Relaxed point defects in PbS (Cmcm)

Each is one defect in a periodic cell, named by the atoms that it adds and removes. Nearby atoms may have rearranged, and its site needn't be the most stable one. Unless it was free, the lattice is the bulk crystal's, which may come from another functional.

One S vacancy (Pb24S23, charge +2), relaxed in r2SCAN+rVV10:
47
Lattice="0 -11.7336 0 -6.1959 -5.8668 8.5164 -6.1959 -5.8668 -8.5164" pbc="T T T"
Pb -6.201 -16.569 -7.515
S -8.148 -15.87 -5.436
S -4.239 -4.156 -5.417
Pb -8.322 -13.219 -5.252
Pb -6.204 -7.478 -5.263
Pb -4.072 -13.239 -5.234
S -6.198 -10.108 -5.211
Pb -6.201 -16.103 -3.225
S -8.334 -19.246 -3.095
S -6.195 -13.408 -3.127
Pb -8.231 -10.224 -3.137
Pb -4.133 -10.237 -3.145
S -4.052 -7.524 -3.096
Pb -10.254 -19.047 -1.152
Pb -2.113 -7.325 -1.169
S -6.195 -10.011 -1.068
S -4.099 -4.159 -1.054
S -8.311 -15.909 -1.044
Pb -8.23 -13.229 -1.042
Pb -4.168 -13.215 -1.046
S -10.421 -9.975 -0.993
S -1.969 -9.981 -1.002
Pb -6.191 -7.325 -1.001
S -8.28 -19.255 1.071
Pb -10.254 -16.092 1.083
Pb -6.193 -16.096 1.066
S -10.41 -13.383 1.069
S -6.191 -13.408 1.072
S -1.965 -13.375 1.061
Pb -8.284 -10.213 1.056
Pb -4.102 -10.21 1.064
S -4.107 -7.517 1.073
Pb -2.131 -4.35 1.061
Pb -6.199 -7.327 3.128
S -8.295 -15.893 3.162
Pb -8.226 -13.212 3.167
Pb -4.144 -13.222 3.163
S -6.197 -10.011 3.175
S -4.083 -4.171 3.154
S -8.341 -19.269 5.239
S -4.04 -7.526 5.232
Pb -6.184 -16.086 5.345
S -6.184 -13.403 5.262
Pb -8.272 -10.25 5.262
Pb -4.143 -10.244 5.253
S -6.194 -10.122 7.305
Pb -6.174 -7.504 7.365

One S vacancy (Pb24S23, charge +1, atomic moments summing to 0.4 μB), relaxed in r2SCAN+rVV10:
47
Lattice="0 -11.7336 0 -6.1959 -5.8668 8.5164 -6.1959 -5.8668 -8.5164" pbc="T T T"
Pb -6.198 -15.852 -7.482
Pb -6.212 -7.327 -5.421
S -8.24 -15.965 -5.347
Pb -8.306 -13.307 -5.27
S -6.201 -10.012 -5.306
S -4.145 -4.194 -5.33
Pb -4.062 -13.277 -5.247
Pb -6.199 -16.126 -3.194
S -6.194 -13.427 -3.151
Pb -8.226 -10.228 -3.222
Pb -4.148 -10.227 -3.211
S -8.332 -19.258 -3.099
S -4.064 -7.528 -3.116
Pb -2.109 -7.394 -1.151
Pb -10.284 -19.171 -1.129
S -8.288 -15.915 -1.059
Pb -8.229 -13.23 -1.064
Pb -4.163 -13.231 -1.066
S -10.332 -10.099 -1.084
S -6.198 -10.05 -1.072
S -2.059 -10.048 -1.084
S -4.113 -4.179 -1.062
Pb -6.202 -7.373 -1.031
Pb -4.123 -10.255 1.044
S -8.275 -19.303 1.07
Pb -10.314 -16.12 1.054
Pb -6.194 -16.099 1.059
S -10.349 -13.423 1.074
S -6.19 -13.418 1.079
S -2.034 -13.418 1.068
Pb -8.257 -10.259 1.056
S -4.108 -7.565 1.068
Pb -2.076 -4.378 1.059
Pb -6.187 -7.371 3.145
S -8.279 -15.922 3.166
Pb -8.229 -13.238 3.186
Pb -4.148 -13.225 3.183
S -6.196 -10.045 3.18
S -4.105 -4.18 3.165
S -8.317 -19.254 5.269
Pb -6.189 -16.124 5.298
S -6.185 -13.435 5.29
Pb -8.251 -10.226 5.317
Pb -4.163 -10.234 5.331
S -4.052 -7.52 5.257
S -6.184 -9.981 7.405
Pb -6.165 -7.289 7.54

One Pb vacancy (Pb23S24, charge -2), relaxed in r2SCAN+rVV10:
47
Lattice="0 -11.7336 0 -6.1959 -5.8668 8.5164 -6.1959 -5.8668 -8.5164" pbc="T T T"
S -6.197 -13.22 -7.414
Pb -4.203 -13.26 -5.381
Pb -8.214 -13.243 -5.371
S -6.199 -9.916 -5.404
Pb -6.166 -7.213 -5.402
S -8.296 -15.902 -5.292
S -4.092 -4.182 -5.277
S -8.239 -19.257 -3.202
Pb -6.212 -16.09 -3.247
S -6.199 -13.407 -3.197
Pb -8.3 -10.214 -3.165
Pb -4.102 -10.245 -3.171
S -4.152 -7.557 -3.219
S -8.243 -15.9 -1.092
Pb -4.111 -13.257 -1.067
Pb -8.279 -13.233 -1.077
S -10.299 -10.088 -1.104
S -6.203 -10.061 -1.066
S -2.108 -10.113 -1.121
Pb -6.193 -7.396 -1.088
S -4.153 -4.191 -1.096
Pb -10.39 -19.163 -1.016
Pb -1.991 -7.459 -1.004
Pb -10.422 -16.127 1.047
Pb -1.968 -4.401 1.045
S -8.263 -19.31 1.073
Pb -6.195 -16.118 1.051
S -10.28 -13.407 1.084
S -6.19 -13.442 1.08
S -2.11 -13.412 1.084
Pb -8.366 -10.261 1.068
Pb -4.037 -10.258 1.071
S -4.124 -7.578 1.075
S -8.237 -15.931 3.197
Pb -8.264 -13.266 3.193
Pb -4.117 -13.252 3.201
S -6.195 -10.069 3.177
Pb -6.203 -7.407 3.22
S -4.155 -4.183 3.192
Pb -8.316 -10.256 5.28
Pb -4.085 -10.227 5.272
S -8.227 -19.295 5.377
Pb -6.186 -16.133 5.355
S -6.189 -13.445 5.351
S -4.154 -7.529 5.372
S -6.195 -9.935 7.506
Pb -6.223 -7.228 7.54

One interstitial S atom (Pb24S25, charge -2), loosely relaxed in r2SCAN+rVV10:
49
Lattice="0 -11.7336 0 -6.1959 -5.8668 8.5164 -6.1959 -5.8668 -8.5164" pbc="T T T"
Pb -6.279 -16.115 -7.411
S -6.278 -13.367 -7.396
S -6.264 -10.065 -5.36
S -8.353 -15.824 -5.323
Pb -4.196 -13.294 -5.293
Pb -8.427 -13.144 -5.335
Pb -6.155 -7.39 -5.289
S -4.254 -4.24 -5.333
S -8.321 -19.315 -3.189
Pb -6.298 -16.1 -3.217
S -6.29 -13.412 -3.196
Pb -7.971 -10.238 -3.183
S -4.128 -7.664 -3.21
Pb -3.617 -10.35 -3.133
S -8.361 -15.891 -1.128
Pb -4.216 -13.271 -1.12
Pb -8.364 -13.228 -1.082
S -6.215 -10.094 -1.072
Pb -6.17 -7.421 -1.111
S -4.254 -4.21 -1.13
Pb -2.082 -7.29 -0.966
Pb -10.354 -18.974 -0.902
S -2.305 -9.874 -0.698
S -10.292 -9.921 -0.604
Pb -2.007 -4.312 0.933
Pb -6.262 -16.251 0.96
Pb -10.41 -16.022 1
S -6.253 -13.486 0.995
S -10.42 -13.355 1.038
S -2.09 -13.329 1.014
S -8.278 -19.25 1.11
S -4.261 -7.424 1.124
Pb -8.225 -10.227 1.161
Pb -4.216 -10.149 1.167
S -4.112 -4.202 2.695
S -8.442 -15.876 2.882
Pb -4.135 -13.245 2.944
Pb -8.228 -13.288 3.128
S -6.286 -10.122 3.319
Pb -6.419 -7.301 3.429
S -8.473 -19.727 5.293
Pb -5.032 -15.735 5.325
Pb -8.321 -10.585 5.299
Pb -4.285 -10.342 5.274
S -4.183 -7.574 5.327
S -7.099 -17.085 5.414
S -6.245 -13.331 5.389
S -6.272 -10.111 7.264
Pb -6.272 -7.268 7.309

One interstitial Pb atom (Pb25S24, charge +4), loosely relaxed in r2SCAN+rVV10:
49
Lattice="0 -11.7336 0 -6.1959 -5.8668 8.5164 -6.1959 -5.8668 -8.5164" pbc="T T T"
Pb -6.174 -16.058 -7.384
S -6.159 -13.365 -7.366
Pb -3.984 -13.322 -5.378
S -6.221 -9.985 -5.359
S -4.137 -4.249 -5.353
S -8.269 -15.82 -5.296
Pb -6.117 -7.283 -5.306
Pb -8.27 -13.118 -5.237
Pb -4.787 -10.83 -3.273
S -8.264 -19.107 -3.165
Pb -6.233 -16.057 -3.2
S -6.182 -13.304 -3.18
Pb -8.269 -10.016 -3.192
S -4.092 -7.464 -3.123
Pb -10.39 -19.066 -1.075
S -8.263 -15.831 -1.111
Pb -8.245 -13.143 -1.142
S -10.321 -10.029 -1.083
S -6.214 -10.046 -1.093
Pb -6.177 -7.355 -1.076
Pb -4.032 -13.307 -1.041
S -2.064 -10.175 -0.971
S -4.107 -4.239 -1.039
Pb -2.088 -7.08 -0.5
S -8.265 -19.293 1.011
Pb -6.145 -16.151 0.973
Pb -10.372 -16.087 0.965
S -6.134 -13.452 1.006
S -10.375 -13.394 1.015
Pb -8.276 -10.2 1
Pb -4.154 -10.238 1.131
Pb -2.058 -4.223 1.101
S -2.049 -13.303 1.158
S -4.174 -7.539 1.153
Pb -8.231 -13.08 2.674
S -8.26 -15.941 3.135
S -6.215 -10.151 3.15
S -4.115 -4.152 3.147
Pb -4.174 -13.185 3.204
Pb -6.316 -7.494 3.168
S -8.262 -19.407 5.326
Pb -5.548 -16.67 5.27
S -6.233 -13.363 5.35
Pb -8.269 -10.417 5.297
Pb -4.086 -10.201 5.317
S -4.136 -7.435 5.34
Pb -8.277 -14.851 5.389
S -6.214 -10.09 7.464
Pb -6.306 -7.418 7.479

One interstitial Pb atom (Pb25S24, charge +2), loosely relaxed in r2SCAN+rVV10:
49
Lattice="0 -11.7336 0 -6.1959 -5.8668 8.5164 -6.1959 -5.8668 -8.5164" pbc="T T T"
Pb -6.109 -16.117 -7.311
S -6.081 -13.395 -7.3
S -6.243 -9.989 -5.369
S -8.29 -15.899 -5.316
Pb -8.287 -13.211 -5.285
Pb -6.142 -7.31 -5.274
S -4.032 -4.123 -5.288
Pb -5.065 -11.155 -3.301
S -8.304 -19.187 -3.184
Pb -6.076 -16.145 -3.18
S -6.337 -13.432 -3.162
Pb -8.424 -10.108 -3.197
Pb -2.835 -9.195 -3.168
S -4.243 -6.962 -3.168
Pb -10.338 -19.08 -1.084
S -8.261 -15.883 -1.097
Pb -8.288 -13.184 -1.087
S -10.331 -10.037 -1.077
S -6.222 -10.007 -1.146
Pb -6.097 -7.318 -1.078
S -4.047 -4.132 -1.117
Pb -3.932 -13.246 -0.992
S -1.892 -9.977 -0.745
Pb -1.815 -7.2 -0.675
Pb -6.163 -16.128 0.94
S -8.252 -19.303 1.006
Pb -10.301 -16.106 1.02
S -6.109 -13.396 0.956
Pb -8.179 -10.221 1.04
S -10.344 -13.411 1.081
S -2.115 -13.36 1.124
Pb -4.051 -10.25 1.085
S -4.127 -7.551 1.059
Pb -2.106 -4.312 1.094
Pb -8.082 -13.149 2.805
S -8.123 -15.919 2.887
Pb -10.009 -19.108 3.083
Pb -4.158 -13.172 3.224
S -6.182 -10.085 3.151
Pb -6.133 -7.408 3.191
S -4.178 -4.137 3.189
S -8.185 -19.276 5.327
Pb -5.932 -16.285 5.342
S -6.397 -13.582 5.345
Pb -8.222 -10.314 5.292
Pb -4.088 -10.223 5.339
S -4.152 -7.519 5.34
S -6.224 -10.077 7.478
Pb -6.2 -7.398 7.485

One interstitial Pb atom (Pb25S24, charge +3, atomic moments summing to 0.7 μB), loosely relaxed in r2SCAN+rVV10:
49
Lattice="0 -11.7336 0 -6.1959 -5.8668 8.5164 -6.1959 -5.8668 -8.5164" pbc="T T T"
Pb -6.097 -16.066 -7.319
S -6.085 -13.361 -7.297
S -6.246 -9.988 -5.37
S -8.266 -15.879 -5.31
Pb -8.296 -13.185 -5.269
Pb -6.168 -7.298 -5.299
S -4.06 -4.204 -5.334
Pb -4.975 -11.116 -3.352
S -8.29 -19.164 -3.176
Pb -6.138 -16.111 -3.188
S -6.3 -13.385 -3.169
Pb -8.377 -10.084 -3.197
S -4.217 -7.037 -3.176
Pb -2.697 -9.125 -3.134
S -6.185 -10.033 -1.171
Pb -10.331 -19.076 -1.084
S -8.252 -15.875 -1.109
Pb -8.292 -13.175 -1.108
S -10.315 -10.037 -1.064
Pb -6.113 -7.342 -1.083
S -4.089 -4.15 -1.086
Pb -3.966 -13.246 -0.984
S -1.908 -10.046 -0.801
Pb -1.826 -7.18 -0.615
S -8.25 -19.297 1
Pb -10.341 -16.097 1.01
Pb -6.158 -16.115 0.962
S -6.127 -13.407 0.977
Pb -8.158 -10.212 1.001
S -10.353 -13.402 1.065
S -2.122 -13.349 1.133
Pb -4.075 -10.246 1.106
S -4.126 -7.552 1.071
Pb -2.12 -4.291 1.094
Pb -8.128 -13.108 2.774
S -8.196 -15.917 2.987
Pb -10.012 -19.17 3.085
Pb -4.169 -13.174 3.217
S -6.19 -10.103 3.159
Pb -6.142 -7.43 3.197
S -4.169 -4.138 3.179
S -8.216 -19.315 5.327
Pb -5.851 -16.322 5.344
Pb -8.209 -10.332 5.317
Pb -4.085 -10.228 5.335
S -4.155 -7.518 5.343
S -6.405 -13.597 5.355
S -6.231 -10.096 7.472
Pb -6.224 -7.407 7.471

S in place of one Pb atom (Pb23S25, charge +2), loosely relaxed in r2SCAN+rVV10:
48
Lattice="0 -11.7336 0 -6.1959 -5.8668 8.5164 -6.1959 -5.8668 -8.5164" pbc="T T T"
S -6.206 -13.67 -7.401
S -6.21 -15.614 -6.832
S -7.925 -15.878 -5.59
S -4.501 -15.88 -5.617
S -6.202 -10.132 -5.438
Pb -6.182 -7.423 -5.369
Pb -4.085 -13.044 -5.155
Pb -8.313 -13.043 -5.15
S -8.26 -19.247 -3.204
S -6.197 -13.454 -3.22
S -4.125 -7.52 -3.197
Pb -8.288 -10.187 -3.124
Pb -4.092 -10.195 -3.124
Pb -6.199 -16.148 -3.009
Pb -10.225 -19.164 -1.112
S -8.281 -15.937 -1.124
S -10.299 -10.089 -1.145
S -2.097 -10.106 -1.135
Pb -2.131 -7.447 -1.11
S -4.126 -4.205 -1.112
Pb -8.264 -13.245 -1.041
Pb -4.142 -13.248 -1.038
S -6.205 -10.054 -1.043
Pb -6.178 -7.349 -0.976
S -2.046 -13.454 0.999
S -10.362 -13.446 0.98
S -6.206 -13.449 1.043
Pb -4.134 -10.25 1
Pb -8.239 -10.248 0.997
S -8.301 -19.305 1.055
Pb -10.292 -16.118 1.09
Pb -6.193 -16.129 1.123
S -4.092 -7.573 1.061
Pb -2.091 -4.394 1.087
S -8.304 -15.944 3.134
S -6.209 -10.079 3.138
S -4.107 -4.209 3.132
Pb -8.213 -13.24 3.195
Pb -4.165 -13.241 3.195
Pb -6.197 -7.401 3.19
S -8.322 -19.331 5.246
S -6.199 -13.441 5.237
S -4.084 -7.595 5.238
Pb -6.171 -16.13 5.391
Pb -8.193 -10.262 5.385
Pb -4.212 -10.261 5.386
S -6.209 -10.03 7.267
Pb -6.219 -7.248 7.591

S in place of one Pb atom (Pb23S25, charge +1, atomic moments summing to 0.7 μB), relaxed in r2SCAN+rVV10:
48
Lattice="0 -11.7336 0 -6.1959 -5.8668 8.5164 -6.1959 -5.8668 -8.5164" pbc="T T T"
S -6.199 -13.757 -7.356
S -6.186 -15.62 -6.607
S -8.275 -15.889 -5.428
S -6.203 -10.028 -5.449
Pb -6.176 -7.345 -5.376
S -4.144 -4.138 -5.435
Pb -8.377 -13.129 -5.184
Pb -4.019 -13.105 -5.183
S -6.194 -13.438 -3.253
S -8.286 -19.254 -3.217
Pb -8.27 -10.212 -3.157
S -4.095 -7.519 -3.214
Pb -6.2 -16.117 -3.082
Pb -4.111 -10.209 -3.147
S -10.3 -10.115 -1.176
S -2.102 -10.127 -1.164
Pb -10.273 -19.202 -1.123
S -8.272 -15.918 -1.142
Pb -8.248 -13.231 -1.052
S -6.207 -10.042 -1.116
Pb -2.094 -7.48 -1.112
S -4.135 -4.199 -1.139
Pb -4.151 -13.243 -1.045
Pb -6.189 -7.357 -1.027
S -8.279 -19.297 1.012
S -10.331 -13.432 0.998
S -6.201 -13.446 1.016
S -2.069 -13.445 1.02
Pb -4.114 -10.255 1.022
Pb -8.264 -10.247 1.014
S -4.115 -7.567 1.021
Pb -10.315 -16.112 1.071
Pb -6.2 -16.127 1.091
Pb -2.078 -4.396 1.082
S -8.287 -15.944 3.105
S -6.208 -10.078 3.117
S -4.129 -4.207 3.111
Pb -8.22 -13.248 3.187
Pb -4.157 -13.247 3.192
Pb -6.196 -7.404 3.173
S -6.199 -13.458 5.248
S -8.27 -19.293 5.273
S -4.13 -7.559 5.269
Pb -6.179 -16.154 5.363
Pb -8.215 -10.242 5.369
Pb -4.195 -10.241 5.382
S -6.212 -10.007 7.339
Pb -6.221 -7.243 7.602

Pb in place of one S atom (Pb25S23, charge -2), loosely relaxed in r2SCAN+rVV10:
48
Lattice="0 -11.7336 0 -6.1959 -5.8668 8.5164 -6.1959 -5.8668 -8.5164" pbc="T T T"
Pb -6.184 -15.983 -7.442
Pb -6.188 -13.042 -7.443
S -6.182 -9.983 -5.445
Pb -6.206 -7.286 -5.401
S -8.347 -15.941 -5.301
Pb -8.264 -13.232 -5.27
Pb -4.113 -13.162 -5.259
S -4.063 -4.143 -5.295
S -8.196 -19.358 -3.311
S -4.218 -7.59 -3.301
Pb -6.177 -16.102 -3.211
S -6.198 -13.431 -3.174
Pb -8.267 -10.297 -3.249
Pb -4.175 -10.258 -3.237
Pb -10.297 -19.177 -1.107
S -8.219 -15.926 -1.118
Pb -4.096 -13.243 -1.055
S -10.238 -10.14 -1.142
S -6.215 -10.075 -1.102
S -2.138 -10.133 -1.145
Pb -6.2 -7.4 -1.089
Pb -2.088 -7.433 -1.106
S -4.155 -4.204 -1.115
Pb -8.28 -13.224 -1.046
Pb -10.38 -16.141 1.002
Pb -6.2 -16.122 1.049
Pb -2.011 -4.425 1.029
S -8.196 -19.289 1.09
S -10.262 -13.38 1.095
S -6.195 -13.445 1.075
S -2.123 -13.402 1.069
Pb -8.279 -10.232 1.097
Pb -4.121 -10.25 1.064
S -4.188 -7.573 1.056
S -8.236 -15.932 3.193
Pb -8.292 -13.249 3.2
Pb -4.118 -13.243 3.203
S -6.188 -10.075 3.19
Pb -6.189 -7.399 3.21
S -4.174 -4.203 3.181
Pb -6.192 -16.133 5.28
S -6.18 -13.451 5.323
S -8.181 -19.325 5.428
Pb -8.217 -10.25 5.375
Pb -4.129 -10.248 5.372
S -4.181 -7.585 5.428
S -6.201 -9.905 7.506
Pb -6.208 -7.188 7.551

Pb in place of one S atom (Pb25S23, charge -1, atomic moments summing to 0.5 μB), loosely relaxed in r2SCAN+rVV10:
48
Lattice="0 -11.7336 0 -6.1959 -5.8668 8.5164 -6.1959 -5.8668 -8.5164" pbc="T T T"
Pb -6.192 -12.898 -7.504
Pb -6.182 -15.922 -7.33
S -6.206 -10.036 -5.429
Pb -6.187 -7.314 -5.419
S -8.336 -15.998 -5.313
Pb -8.328 -13.324 -5.311
Pb -4.038 -13.294 -5.313
S -4.071 -4.238 -5.306
S -8.205 -19.374 -3.276
Pb -8.253 -10.317 -3.273
Pb -4.162 -10.313 -3.27
S -4.215 -7.633 -3.285
Pb -6.194 -16.13 -3.189
S -6.195 -13.457 -3.194
Pb -10.165 -19.175 -1.141
S -8.229 -15.938 -1.108
Pb -4.127 -13.25 -1.071
Pb -8.236 -13.24 -1.073
S -10.252 -10.126 -1.108
S -6.205 -10.113 -1.11
S -2.144 -10.111 -1.132
Pb -6.2 -7.442 -1.102
Pb -2.228 -7.429 -1.137
S -4.158 -4.209 -1.109
Pb -10.322 -16.09 0.999
Pb -4.124 -10.281 1.041
Pb -2.078 -4.349 1.028
S -8.202 -19.317 1.071
Pb -6.2 -16.129 1.061
S -6.196 -13.447 1.091
S -2.117 -13.351 1.082
S -10.274 -13.349 1.111
Pb -8.264 -10.278 1.054
S -4.187 -7.587 1.064
S -8.243 -15.94 3.188
Pb -8.263 -13.245 3.216
Pb -4.137 -13.228 3.218
S -6.193 -10.066 3.208
Pb -6.197 -7.392 3.22
S -4.162 -4.197 3.182
Pb -6.195 -16.094 5.312
S -8.198 -19.273 5.425
S -6.18 -13.421 5.36
Pb -8.175 -10.211 5.408
Pb -4.189 -10.208 5.394
S -4.161 -7.527 5.4
S -6.191 -9.834 7.489
Pb -6.193 -7.114 7.582
